Relaxed crystal structures

TaW3 (Fm-3m), relaxed in r2SCAN+rVV10:
{"group": "Fm-3m", "cell": {"a": 6.373}, "sites": [["Ta", "4a", 0, 0, 0], ["W", "4b", 0.5, 0.5, 0.5], ["W", "8c", 0.25, 0.25, 0.25]]}

HfTa3 (Fm-3m), relaxed in r2SCAN+rVV10:
{"group": "Fm-3m", "cell": {"a": 6.687}, "sites": [["Hf", "4a", 0, 0, 0], ["Ta", "4b", 0.5, 0.5, 0.5], ["Ta", "8c", 0.25, 0.25, 0.25]]}

Ta3Nb (Fm-3m), relaxed in r2SCAN+rVV10:
{"group": "Fm-3m", "cell": {"a": 6.59}, "sites": [["Nb", "4a", 0, 0, 0], ["Ta", "4b", 0.5, 0.5, 0.5], ["Ta", "8c", 0.25, 0.25, 0.25]]}

UTa3 (Fm-3m), relaxed in r2SCAN+rVV10:
{"group": "Fm-3m", "cell": {"a": 6.689}, "sites": [["U", "4a", 0, 0, 0], ["Ta", "4b", 0.5, 0.5, 0.5], ["Ta", "8c", 0.25, 0.25, 0.25]]}

LuTaOs2 (Fm-3m), relaxed in r2SCAN+rVV10:
{"group": "Fm-3m", "cell": {"a": 6.442}, "sites": [["Lu", "4a", 0, 0, 0], ["Ta", "4b", 0.5, 0.5, 0.5], ["Os", "8c", 0.25, 0.25, 0.25]]}

ZrTaRu2 (Fm-3m), relaxed in r2SCAN+rVV10:
{"group": "Fm-3m", "cell": {"a": 6.388}, "sites": [["Zr", "4a", 0, 0, 0], ["Ta", "4b", 0.5, 0.5, 0.5], ["Ru", "8c", 0.25, 0.25, 0.25]]}

ZrTaOs2 (Fm-3m), relaxed in r2SCAN+rVV10:
{"group": "Fm-3m", "cell": {"a": 6.415}, "sites": [["Zr", "4a", 0, 0, 0], ["Ta", "4b", 0.5, 0.5, 0.5], ["Os", "8c", 0.25, 0.25, 0.25]]}

TiTaOs2 (Fm-3m), relaxed in r2SCAN:
{"group": "Fm-3m", "cell": {"a": 6.254}, "sites": [["Ti", "4a", 0, 0, 0], ["Ta", "4b", 0.5, 0.5, 0.5], ["Os", "8c", 0.25, 0.25, 0.25]]}

ZrTaOs2 (Fm-3m), relaxed in r2SCAN:
{"group": "Fm-3m", "cell": {"a": 6.433}, "sites": [["Zr", "4a", 0, 0, 0], ["Ta", "4b", 0.5, 0.5, 0.5], ["Os", "8c", 0.25, 0.25, 0.25]]}

Ta2RuOs (Fm-3m), relaxed in r2SCAN+rVV10:
{"group": "Fm-3m", "cell": {"a": 6.321}, "sites": [["Os", "4a", 0, 0, 0], ["Ru", "4b", 0.5, 0.5, 0.5], ["Ta", "8c", 0.25, 0.25, 0.25]]}

Os2TaSi (Fm-3m), relaxed in r2SCAN:
{"group": "Fm-3m", "cell": {"a": 6.139}, "sites": [["Si", "4a", 0, 0, 0], ["Ta", "4b", 0.5, 0.5, 0.5], ["Os", "8c", 0.25, 0.25, 0.25]]}

Os2TaAl (Fm-3m), relaxed in r2SCAN+rVV10:
{"group": "Fm-3m", "cell": {"a": 6.174}, "sites": [["Al", "4a", 0, 0, 0], ["Ta", "4b", 0.5, 0.5, 0.5], ["Os", "8c", 0.25, 0.25, 0.25]]}

Os2WAl (Fm-3m), no spin, relaxed in r2SCAN+rVV10:
{"group": "Fm-3m", "cell": {"a": 6.111}, "sites": [["Al", "4a", 0, 0, 0], ["W", "4b", 0.5, 0.5, 0.5], ["Os", "8c", 0.25, 0.25, 0.25]]}

Hf2TaOs (Fm-3m), relaxed in r2SCAN:
{"group": "Fm-3m", "cell": {"a": 6.652}, "sites": [["Ta", "4a", 0, 0, 0], ["Os", "4b", 0.5, 0.5, 0.5], ["Hf", "8c", 0.25, 0.25, 0.25]]}

HfTaOs2 (Fm-3m), relaxed in r2SCAN+rVV10:
{"group": "Fm-3m", "cell": {"a": 6.387}, "sites": [["Hf", "4a", 0, 0, 0], ["Ta", "4b", 0.5, 0.5, 0.5], ["Os", "8c", 0.25, 0.25, 0.25]]}
